Relaxed crystal structures

NaHfI5 (Cmmm), relaxed in r2SCAN:
{"group": "Cmmm", "cell": {"a": 9.584, "b": 13.36, "c": 5.678}, "sites": [["Na", "2a", 0, 0, 0], ["Hf", "2c", 0.5, 0, 0.5], ["I", "2b", 0.5, 0, 0], ["I", "4h", 0.1996, 0, 0.5], ["I", "4j", 0, 0.292, 0.5]]}

NaHfI5 (C2/m), relaxed in r2SCAN:
{"group": "C2/m", "cell": {"a": 7.758, "b": 21.404, "c": 7.118, "beta": 91.13}, "sites": [["Hf", "4g", 0, 0.1018, 0], ["Na", "4g", 0, 0.3043, 0], ["I", "4i", 0.8545, 0, 0.2246], ["I", "8j", 0.2952, 0.098, 0.2364], ["I", "8j", 0.8466, 0.1892, 0.2428]]}

NaHfI5 (C2), relaxed in r2SCAN:
{"group": "C2", "cell": {"a": 7.664, "b": 21.439, "c": 7.05, "beta": 91.54}, "sites": [["Hf", "2a", 0, 0.102, 0], ["Hf", "2a", 0, 0.8988, 0], ["Na", "2a", 0, 0.3035, 0], ["Na", "2b", 0, 0.6954, 0.5], ["I", "4c", 0.8542, 0.0006, 0.226], ["I", "4c", 0.3058, 0.097, 0.2305], ["I", "4c", 0.2994, 0.9022, 0.2384], ["I", "4c", 0.85, 0.1902, 0.2426], ["I", "4c", 0.8442, 0.8119, 0.244]]}

NaHfI5 (C2/m), relaxed in r2SCAN:
{"group": "C2/m", "cell": {"a": 7.62, "b": 21.272, "c": 7.003, "beta": 91.22}, "sites": [["Hf", "4g", 0, 0.1025, 0], ["Na", "4h", 0, 0.3057, 0.5], ["I", "4i", 0.852, 0, 0.2275], ["I", "8j", 0.3041, 0.0969, 0.2327], ["I", "8j", 0.8424, 0.1922, 0.2368]]}

NaHfI5 (Fddd), relaxed in r2SCAN:
{"group": "Fddd", "origin": 1, "cell": {"a": 8.857, "b": 43.003, "c": 12.529}, "sites": [["Hf", "16f", 0, 0.0508, 0], ["Na", "16f", 0, 0.1512, 0], ["I", "16e", 0.2227, 0, 0], ["I", "32h", 0.9955, 0.049, 0.224], ["I", "32h", 0.2401, 0.0942, 0.9971]]}

NaHfI5 (Pnna), relaxed in r2SCAN:
{"group": "Pnna", "cell": {"a": 7.728, "b": 6.884, "c": 21.417}, "sites": [["Hf", "4c", 0.25, 0, 0.1516], ["Na", "4c", 0.25, 0, 0.9467], ["I", "4d", 0.0935, 0.25, 0.25], ["I", "8e", 0.5473, 0.2297, 0.1568], ["I", "8e", 0.0982, 0.2475, 0.0611]]}

NaHfI5 (C2/m), relaxed in r2SCAN:
{"group": "C2/m", "cell": {"a": 7.749, "b": 21.472, "c": 7.527, "beta": 108.8}, "sites": [["Hf", "4g", 0, 0.1017, 0], ["Na", "4g", 0, 0.3031, 0], ["I", "4i", 0.2169, 0, 0.2266], ["I", "8j", 0.779, 0.098, 0.2311], ["I", "8j", 0.2328, 0.1888, 0.2453]]}

NaHfI5 (P-1), relaxed in r2SCAN:
{"group": "P-1", "cell": {"a": 7.774, "b": 11.411, "c": 8.193, "alpha": 61.04, "beta": 92.11, "gamma": 110.34}, "sites": [["Hf", "2i", 0.0993, 0.2042, 0.0001], ["Na", "2i", 0.3039, 0.6067, 0.0064], ["I", "2i", 0.8129, 0.9124, 0.2234], ["I", "2i", 0.3498, 0.1088, 0.2392], ["I", "2i", 0.1563, 0.7136, 0.2396], ["I", "2i", 0.988, 0.2831, 0.2438], ["I", "2i", 0.6175, 0.5255, 0.2451]]}

NaHfI5 (P-1), relaxed in r2SCAN:
{"group": "P-1", "cell": {"a": 7.536, "b": 7.774, "c": 11.367, "alpha": 102.95, "beta": 109.13, "gamma": 100.33}, "sites": [["Na", "2i", 0.1089, 0.3053, 0.1097], ["Hf", "2i", 0.2969, 0.898, 0.2959], ["I", "2i", 0.0706, 0.0481, 0.829], ["I", "2i", 0.1109, 0.5961, 0.3513], ["I", "2i", 0.3179, 0.6693, 0.072], ["I", "2i", 0.3223, 0.1352, 0.5451], ["I", "2i", 0.4939, 0.2078, 0.2539]]}
